Relaxed point defects in BaSr3B8S16 (P222)

Each is one defect in a periodic cell, named by the atoms that it adds and removes. Nearby atoms may have rearranged, and its site needn't be the most stable one. Unless it was free, the lattice is the bulk crystal's, which may come from another functional.

Sr in place of one S atom (B16Ba2S31Sr7, charge +1, atomic moments summing to 0.4 μB), loosely relaxed in r2SCAN:
56
Lattice="-10.4118 0 0 -5.2059 -10.3848 0 -5.2059 0 10.4111" pbc="T T T"
Sr -7.844 -5.186 0.042
Ba -5.31 -0.066 0.007
S -11.759 -7.749 1.226
S -6.601 -7.749 1.237
S -9.155 -2.663 1.208
S -3.961 -2.709 1.228
B -13.076 -7.816 2.624
B -5.254 -7.773 2.607
S -14.356 -6.365 2.554
S -11.793 -4.143 2.577
S -6.582 -4.129 2.609
B -10.484 -2.729 2.606
B -7.869 -2.677 2.65
S -14.384 -9.235 2.654
S -9.181 -9.212 2.715
B -10.475 -7.771 2.677
B -7.861 -7.814 2.707
S -9.149 -6.342 2.705
B -13.094 -2.699 2.674
B -5.257 -2.726 2.665
S -11.778 -1.28 2.665
S -6.556 -1.269 2.71
S -11.814 -7.836 4.099
S -6.501 -7.834 4.104
S -3.974 -2.758 4.105
S -9.193 -2.73 4.085
Sr -10.792 -5.229 5.194
Sr -7.529 -5.228 5.223
Sr -10.518 -0.138 5.155
Sr -5.261 -0.047 5.223
Sr -14.339 -5.747 5.479
S -9.162 -7.73 6.274
S -11.824 -2.646 6.33
S -6.529 -2.623 6.336
S -16.742 -9.116 7.629
S -11.949 -9.112 7.637
B -10.579 -7.701 7.698
B -7.732 -7.747 7.679
S -11.983 -6.311 7.738
S -9.162 -4.105 7.711
B -10.488 -2.676 7.734
B -7.88 -2.614 7.712
S -9.198 -1.224 7.693
B -13.402 -7.742 7.849
S -16.764 -6.33 7.762
B -5.284 -2.651 7.82
B -13.089 -2.628 7.797
S -14.383 -1.2 7.778
B -15.315 -7.72 7.869
S -14.39 -4.051 7.906
S -9.145 -7.722 9.069
S -11.761 -2.69 9.19
S -6.641 -2.644 9.197
S -14.339 -7.758 9.505
Ba -10.556 -10.364 10.357
Sr -7.847 -5.224 10.35

Sr in place of one S atom (B16Ba2S31Sr7, charge -1, atomic moments summing to 0.3 μB), relaxed in r2SCAN:
56
Lattice="-10.4118 0 0 -5.2059 -10.3848 0 -5.2059 0 10.4111" pbc="T T T"
Sr -12.938 -5.151 0.045
Sr -8.129 -5.259 0.103
S -6.645 -7.752 1.186
S -11.759 -7.733 1.241
S -9.138 -2.614 1.218
S -3.905 -2.63 1.211
S -14.385 -6.322 2.522
S -14.413 -9.186 2.622
B -13.094 -7.779 2.639
B -5.3 -7.729 2.579
S -6.554 -4.039 2.59
B -7.83 -2.571 2.647
B -5.228 -2.627 2.641
S -9.225 -9.19 2.728
B -7.893 -7.796 2.676
B -10.501 -7.72 2.711
S -9.167 -6.32 2.719
S -11.769 -4.049 2.664
B -10.438 -2.64 2.661
B -2.622 -2.573 2.66
S -11.711 -1.172 2.657
S -6.511 -1.169 2.7
S -6.543 -7.768 4.058
S -11.83 -7.748 4.115
S -9.124 -2.601 4.092
S -3.938 -2.571 4.084
Sr -13.385 -5.267 5.111
Sr -7.713 -5.15 5.145
Sr -15.641 -10.383 5.203
Sr -10.35 -10.293 5.446
S -14.451 -7.76 6.297
S -9.086 -7.721 6.287
S -11.616 -2.998 6.326
S -6.411 -2.526 6.334
S -16.975 -9.181 7.731
B -7.802 -7.71 7.742
B -13.168 -7.424 7.731
Sr -10.868 -5.903 7.736
S -9.174 -1.243 7.737
S -11.875 -8.868 7.752
B -10.052 -8.594 7.762
B -15.683 -7.714 7.754
S -16.959 -6.266 7.763
S -14.345 -4.206 7.792
S -8.813 -4.057 7.773
B -12.936 -2.883 7.764
B -10.316 -2.807 7.756
B -15.511 -2.667 7.777
B -7.686 -2.499 7.76
S -14.08 -1.355 7.764
S -14.438 -7.698 9.206
S -9.066 -7.671 9.213
S -11.607 -3.017 9.198
S -6.432 -2.576 9.206
Ba -10.358 -10.301 10.212
Ba -10.479 -0.027 10.392

B in place of one S atom (B17Ba2S31Sr6, charge +1), loosely relaxed in r2SCAN:
56
Lattice="-10.4118 0 0 -5.2059 -10.3848 0 -5.2059 0 10.4111" pbc="T T T"
Ba -5.207 -10.351 0.001
Ba -10.415 -10.348 0.032
Sr -12.961 -5.104 0.051
Sr -7.909 -5.136 0.062
S -11.707 -7.69 1.24
S -6.519 -7.676 1.194
S -9.123 -2.593 1.223
S -3.898 -2.614 1.221
S -14.336 -9.133 2.649
B -5.206 -7.667 2.629
S -14.294 -6.267 2.611
S -6.539 -4.027 2.612
B -5.215 -2.631 2.643
S -9.127 -9.132 2.681
B -13.014 -7.73 2.666
B -10.411 -7.67 2.674
B -7.809 -7.726 2.652
S -9.093 -6.265 2.658
S -11.739 -4.03 2.658
B -13.024 -2.57 2.664
B -10.421 -2.626 2.666
B -7.819 -2.561 2.655
S -11.708 -1.163 2.678
S -6.498 -1.161 2.667
S -11.712 -7.723 4.115
S -6.496 -7.716 4.065
S -9.116 -2.573 4.091
S -3.928 -2.588 4.086
Sr -15.62 -10.382 5.183
Sr -13.084 -5.159 5.181
Sr -7.762 -5.106 5.164
Sr -5.202 -0.009 5.188
S -14.4 -7.692 6.275
S -8.96 -7.711 6.29
S -11.72 -2.681 6.324
S -6.507 -2.601 6.337
S -12.069 -9.531 7.709
B -13.222 -7.922 7.719
B -11.612 -7.756 7.71
B -10.032 -7.529 7.741
S -9.195 -1.268 7.739
S -16.853 -9.141 7.754
B -18.079 -7.715 7.751
B -15.63 -7.627 7.758
S -16.903 -6.215 7.779
S -14.296 -4.077 7.796
S -9.088 -4.118 7.783
B -15.619 -2.661 7.767
B -10.433 -2.745 7.764
B -13.015 -2.621 7.762
B -7.827 -2.622 7.758
S -14.325 -1.202 7.753
S -14.353 -7.656 9.205
S -8.972 -7.657 9.207
S -11.729 -2.718 9.207
S -6.524 -2.626 9.194

B in place of one S atom (B17Ba2S31Sr6, charge +3), loosely relaxed in r2SCAN:
56
Lattice="-10.4118 0 0 -5.2059 -10.3848 0 -5.2059 0 10.4111" pbc="T T T"
Ba -15.539 -10.292 0.04
Ba -5.231 -0.045 0.057
Sr -12.855 -5.112 0.187
Sr -7.883 -5.111 0.16
S -11.739 -7.731 1.215
S -6.52 -7.674 1.182
S -3.92 -2.657 1.221
S -9.14 -2.612 1.24
S -9.128 -9.149 2.632
B -10.432 -7.704 2.642
B -7.825 -7.737 2.627
B -5.222 -7.688 2.632
S -14.311 -6.292 2.611
S -9.127 -6.288 2.622
S -11.736 -1.171 2.636
S -14.356 -9.155 2.7
B -13.032 -7.758 2.666
S -11.739 -4.035 2.702
S -6.556 -4.048 2.66
B -5.23 -2.653 2.651
B -10.436 -2.624 2.678
B -7.838 -2.581 2.677
B -2.632 -2.585 2.658
S -6.518 -1.187 2.662
S -11.719 -7.739 4.093
S -6.526 -7.736 4.059
S -9.139 -2.587 4.115
S -3.936 -2.606 4.092
Sr -13.132 -5.183 5.106
Sr -7.849 -5.167 5.116
Sr -10.55 -0.074 5.133
Sr -5.175 -0.002 5.062
S -9.062 -7.796 6.228
S -14.373 -7.846 6.275
S -6.521 -2.555 6.332
S -11.736 -2.795 6.361
B -10.47 -7.623 7.516
S -11.691 -9.009 7.646
B -13.322 -8.168 7.699
B -7.763 -7.682 7.668
B -15.671 -7.649 7.734
S -16.92 -6.224 7.715
S -14.338 -1.221 7.699
S -16.929 -9.109 7.766
S -14.347 -4.122 7.804
B -10.566 -2.925 7.844
B -15.59 -2.679 7.757
B -13.067 -2.66 7.766
B -7.566 -2.186 7.763
S -9.239 -1.457 7.753
B -10.113 -6.165 8.122
S -9.47 -4.525 8.181
S -14.295 -7.719 9.146
S -9.068 -7.498 9.133
S -11.828 -2.665 9.244
S -6.514 -2.536 9.196

B in place of one S atom (B17Ba2S31Sr6, charge +5), loosely relaxed in r2SCAN:
56
Lattice="-10.4118 0 0 -5.2059 -10.3848 0 -5.2059 0 10.4111" pbc="T T T"
Ba -10.403 -10.309 0.155
Sr -13.002 -5.11 0.214
Sr -7.908 -5.106 0.172
Ba -0.148 -0.037 0.209
S -11.731 -7.638 1.237
S -6.515 -7.624 1.224
S -9.229 -2.662 1.232
S -3.962 -2.646 1.213
S -6.603 -4.046 2.599
B -5.299 -2.65 2.614
B -7.914 -2.6 2.643
S -6.608 -1.197 2.613
S -14.334 -9.1 2.664
S -9.117 -9.089 2.718
B -13.021 -7.697 2.682
B -7.817 -7.675 2.673
B -10.422 -7.644 2.682
B -5.212 -7.644 2.655
S -14.317 -6.246 2.665
S -9.122 -6.236 2.652
S -11.8 -4.051 2.692
B -10.505 -2.643 2.692
B -2.706 -2.613 2.684
S -11.823 -1.2 2.733
S -11.715 -7.705 4.126
S -6.523 -7.683 4.108
S -9.188 -2.588 4.105
S -4.038 -2.639 4.087
Sr -15.647 -10.335 5.008
Sr -5.314 -0.077 4.953
Sr -13.08 -5.11 5.114
Sr -7.786 -5.076 5.063
S -14.22 -7.806 6.293
S -9.01 -7.812 6.328
S -6.595 -2.539 6.319
S -11.872 -2.423 6.312
S -11.664 -9.272 7.678
S -16.733 -9.183 7.727
B -10.081 -8.406 7.732
B -13.191 -8.161 7.718
B -17.915 -7.774 7.725
B -7.665 -2.219 7.741
S -9.226 -1.233 7.704
B -15.504 -7.669 7.76
B -9.446 -6.566 7.778
S -16.824 -6.278 7.788
S -9.654 -4.897 7.818
S -14.363 -4.036 7.791
B -5.282 -2.662 7.767
B -13.175 -2.527 7.771
B -10.819 -2.213 7.757
S -14.49 -1.146 7.761
S -9.028 -7.846 9.165
S -14.153 -7.744 9.176
S -6.65 -2.623 9.179
S -11.856 -2.474 9.212

B in place of one S atom (B17Ba2S31Sr6, charge -1), loosely relaxed in r2SCAN:
56
Lattice="-10.4118 0 0 -5.2059 -10.3848 0 -5.2059 0 10.4111" pbc="T T T"
Sr -12.968 -5.182 0.015
S -11.726 -7.749 1.234
S -9.102 -2.673 1.199
S -3.883 -2.655 1.232
S -6.504 -7.771 1.252
S -9.077 -6.337 2.612
S -6.522 -4.076 2.603
B -10.403 -2.684 2.637
B -7.803 -2.616 2.627
S -11.685 -1.213 2.65
S -14.327 -9.192 2.685
S -9.124 -9.204 2.691
B -13.009 -7.786 2.678
B -7.797 -7.799 2.678
B -15.612 -7.72 2.681
B -10.402 -7.73 2.655
S -14.279 -6.32 2.669
S -11.731 -4.084 2.672
B -5.194 -2.678 2.667
B -13.01 -2.622 2.682
S -6.476 -1.208 2.668
S -11.695 -7.784 4.096
S -6.502 -7.773 4.112
S -9.101 -2.617 4.07
S -3.904 -2.635 4.106
Sr -7.793 -5.191 5.162
Sr -10.428 -0.001 5.209
Sr -10.446 -10.308 5.283
Sr -12.916 -5.345 5.368
S -14.452 -7.753 6.273
S -9.094 -7.704 6.274
S -11.694 -2.664 6.324
S -6.493 -2.594 6.324
S -16.961 -9.193 7.724
B -15.715 -7.697 7.716
B -7.816 -7.747 7.705
B -13.184 -7.516 7.739
B -10.337 -7.373 7.745
S -16.977 -6.261 7.707
S -14.313 -1.195 7.736
S -9.121 -1.19 7.729
S -14.293 -4.054 7.795
S -9.071 -4.057 7.783
B -15.61 -2.651 7.762
B -10.398 -2.67 7.76
B -12.998 -2.612 7.755
B -7.801 -2.588 7.751
S -11.749 -8.845 7.876
B -11.785 -6.722 7.934
S -14.497 -7.638 9.186
S -9.041 -7.638 9.168
S -11.703 -2.664 9.193
S -6.509 -2.611 9.194
Sr -12.91 -5.334 10.293
Ba -15.561 -10.353 10.392
Ba -10.37 -10.29 10.382

B in place of one S atom (B17Ba2S31Sr6, charge -3), loosely relaxed in r2SCAN:
56
Lattice="-10.4118 0 0 -5.2059 -10.3848 0 -5.2059 0 10.4111" pbc="T T T"
S -11.794 -7.778 1.234
S -6.535 -7.758 1.178
S -9.115 -2.66 1.196
S -3.888 -2.682 1.218
S -9.149 -9.195 2.646
B -7.823 -7.788 2.617
B -10.444 -7.734 2.616
B -5.227 -7.712 2.612
S -14.297 -6.319 2.621
S -9.12 -6.331 2.564
S -6.546 -4.073 2.598
B -10.41 -2.667 2.642
B -5.206 -2.685 2.648
B -7.812 -2.605 2.627
S -14.37 -9.202 2.673
B -13.042 -7.803 2.674
S -11.73 -4.078 2.676
B -13.019 -2.631 2.671
S -11.705 -1.21 2.655
S -6.476 -1.209 2.651
S -6.519 -7.741 4.009
S -11.716 -7.787 4.077
S -3.918 -2.654 4.09
S -9.11 -2.597 4.068
Sr -7.842 -5.28 5.185
Sr -10.41 -10.272 5.308
Sr -15.724 -10.247 5.279
Sr -13.04 -5.439 5.446
S -8.887 -7.866 6.038
S -14.592 -7.76 6.209
S -11.729 -2.704 6.323
S -6.51 -2.597 6.311
B -7.856 -7.754 7.56
S -11.948 -9.463 7.735
S -17.015 -6.263 7.701
B -7.833 -2.585 7.728
S -14.308 -1.221 7.732
S -9.202 -1.239 7.696
S -16.986 -9.177 7.821
B -15.587 -7.66 7.798
B -11.851 -7.719 7.808
S -14.348 -4.072 7.797
S -9.05 -4.074 7.777
B -13.023 -2.654 7.759
B -10.428 -2.73 7.755
B -5.22 -2.648 7.752
B -11.644 -6.186 7.865
B -10.488 -6.825 8.571
S -9.037 -7.621 9.243
S -11.73 -2.681 9.197
S -6.539 -2.594 9.183
S -14.679 -7.544 9.438
Sr -12.987 -5.354 10.225
Ba -15.544 -10.292 10.34
Ba -10.397 -10.312 10.303
Sr -18.057 -5.224 10.38

B in place of one S atom (B17Ba2S31Sr6, charge +2, atomic moments summing to 0.5 μB), loosely relaxed in r2SCAN:
56
Lattice="-10.4118 0 0 -5.2059 -10.3848 0 -5.2059 0 10.4111" pbc="T T T"
Ba -15.508 -10.279 0.018
Ba -5.25 -0.011 0.035
Sr -7.728 -5.187 0.078
Sr -12.967 -5.119 0.087
S -11.741 -7.725 1.211
S -6.518 -7.741 1.218
S -9.112 -2.641 1.213
S -3.932 -2.647 1.217
S -9.143 -9.159 2.631
B -7.821 -7.762 2.646
B -10.425 -7.689 2.63
S -14.317 -6.301 2.626
S -9.1 -6.294 2.595
S -11.747 -4.05 2.635
B -10.426 -2.65 2.636
B -2.622 -2.59 2.635
S -11.716 -1.184 2.603
S -14.341 -9.168 2.708
B -13.026 -7.756 2.665
B -5.221 -7.71 2.662
S -6.543 -4.058 2.677
B -5.226 -2.657 2.665
B -7.833 -2.599 2.666
S -6.516 -1.194 2.678
S -6.529 -7.752 4.086
S -11.71 -7.722 4.085
S -9.147 -2.598 4.088
S -3.911 -2.588 4.085
Sr -10.371 -10.35 5.114
Sr -13.084 -5.177 5.125
Sr -7.896 -5.176 5.166
Sr -10.552 -0.07 5.161
S -14.399 -7.84 6.302
S -9.101 -7.781 6.251
S -6.485 -2.548 6.323
S -11.714 -2.758 6.352
B -10.484 -7.505 7.554
S -11.685 -8.972 7.663
B -13.328 -8.175 7.717
B -7.844 -7.66 7.709
S -16.947 -6.224 7.743
S -9.204 -1.44 7.738
S -14.316 -1.229 7.717
S -16.982 -9.094 7.803
B -15.706 -7.65 7.761
S -14.306 -4.126 7.796
B -10.485 -2.962 7.824
B -15.561 -2.694 7.753
B -13.024 -2.658 7.765
B -7.542 -2.185 7.75
S -9.421 -4.551 7.895
B -10.391 -6.074 8.362
S -14.317 -7.733 9.164
S -9.157 -7.474 9.179
S -11.766 -2.697 9.227
S -6.492 -2.548 9.186

B in place of one S atom (B17Ba2S31Sr6, charge +4, atomic moments summing to 0.7 μB), loosely relaxed in r2SCAN:
56
Lattice="-10.4118 0 0 -5.2059 -10.3848 0 -5.2059 0 10.4111" pbc="T T T"
Sr -13.036 -5.159 0.14
Ba -10.417 -10.337 0.15
Sr -7.88 -5.104 0.179
Ba -10.469 -0.011 0.154
S -11.716 -7.653 1.235
S -6.502 -7.639 1.211
S -9.184 -2.651 1.231
S -3.96 -2.655 1.209
B -5.2 -7.652 2.648
S -14.301 -6.253 2.649
S -9.103 -6.245 2.645
S -11.79 -4.049 2.648
S -6.591 -4.047 2.644
B -5.278 -2.652 2.634
S -14.322 -9.112 2.674
S -9.108 -9.103 2.704
B -13.008 -7.707 2.676
B -10.408 -7.651 2.67
B -7.804 -7.692 2.659
B -10.485 -2.645 2.67
B -7.887 -2.592 2.664
B -2.683 -2.603 2.659
S -11.789 -1.192 2.681
S -6.573 -1.189 2.658
S -11.699 -7.705 4.117
S -6.506 -7.695 4.09
S -9.186 -2.597 4.105
S -3.996 -2.621 4.086
Sr -15.666 -10.344 5.024
Sr -5.239 -0.023 5.022
Sr -13.068 -5.12 5.095
Sr -7.835 -5.14 5.127
S -14.261 -7.805 6.302
S -8.978 -7.827 6.327
S -6.575 -2.56 6.319
S -11.856 -2.458 6.313
S -16.761 -9.182 7.73
S -11.688 -9.21 7.697
B -13.235 -8.183 7.728
B -10.252 -8.088 7.741
B -18.018 -7.792 7.743
B -7.635 -2.238 7.747
S -9.213 -1.276 7.718
S -14.469 -1.181 7.746
B -15.561 -7.663 7.762
B -9.772 -6.499 7.807
S -16.874 -6.286 7.786
S -9.584 -4.808 7.828
S -14.351 -4.079 7.787
B -5.256 -2.689 7.763
B -13.169 -2.564 7.765
B -10.792 -2.288 7.76
S -8.975 -7.82 9.176
S -14.202 -7.733 9.18
S -6.616 -2.624 9.186
S -11.854 -2.498 9.211

B in place of one S atom (B17Ba2S31Sr6, charge -2, atomic moments summing to 0.6 μB), loosely relaxed in r2SCAN:
56
Lattice="-10.4118 0 0 -5.2059 -10.3848 0 -5.2059 0 10.4111" pbc="T T T"
Sr -12.893 -5.16 0.016
S -11.773 -7.735 1.211
S -6.517 -7.721 1.177
S -9.122 -2.653 1.204
S -3.886 -2.647 1.217
S -9.15 -9.175 2.622
B -7.835 -7.766 2.601
B -10.44 -7.71 2.609
B -5.231 -7.706 2.632
S -14.305 -6.312 2.64
S -9.118 -6.306 2.573
S -6.541 -4.061 2.593
B -5.208 -2.667 2.643
B -7.813 -2.595 2.632
S -14.366 -9.183 2.66
B -13.038 -7.785 2.659
S -11.737 -4.069 2.685
B -10.412 -2.664 2.657
B -13.021 -2.615 2.676
S -11.701 -1.201 2.671
S -6.48 -1.194 2.65
S -6.562 -7.76 4.019
S -11.712 -7.786 4.065
S -9.104 -2.598 4.076
S -3.923 -2.644 4.09
Sr -7.781 -5.235 5.2
Sr -15.656 -10.277 5.27
Sr -10.351 -10.298 5.267
Sr -13.051 -5.395 5.396
S -14.622 -7.711 6.13
S -9.043 -7.699 6.223
S -11.729 -2.708 6.325
S -6.508 -2.6 6.316
S -11.963 -9.611 7.66
B -11.913 -7.893 7.74
B -7.84 -7.704 7.668
B -15.559 -7.648 7.748
B -7.834 -2.601 7.734
S -9.211 -1.26 7.709
S -14.304 -1.219 7.741
S -16.978 -9.136 7.773
B -11.679 -6.346 7.842
S -16.984 -6.247 7.774
S -14.342 -4.073 7.799
S -9.058 -4.093 7.785
B -13.02 -2.651 7.763
B -10.433 -2.746 7.759
B -5.216 -2.651 7.753
B -10.449 -6.97 8.497
S -11.73 -2.696 9.205
S -6.536 -2.609 9.183
S -14.513 -7.595 9.321
S -9.018 -7.64 9.325
Ba -15.583 -10.309 10.313
Ba -10.435 -10.342 10.329
Sr -13.029 -5.277 10.287
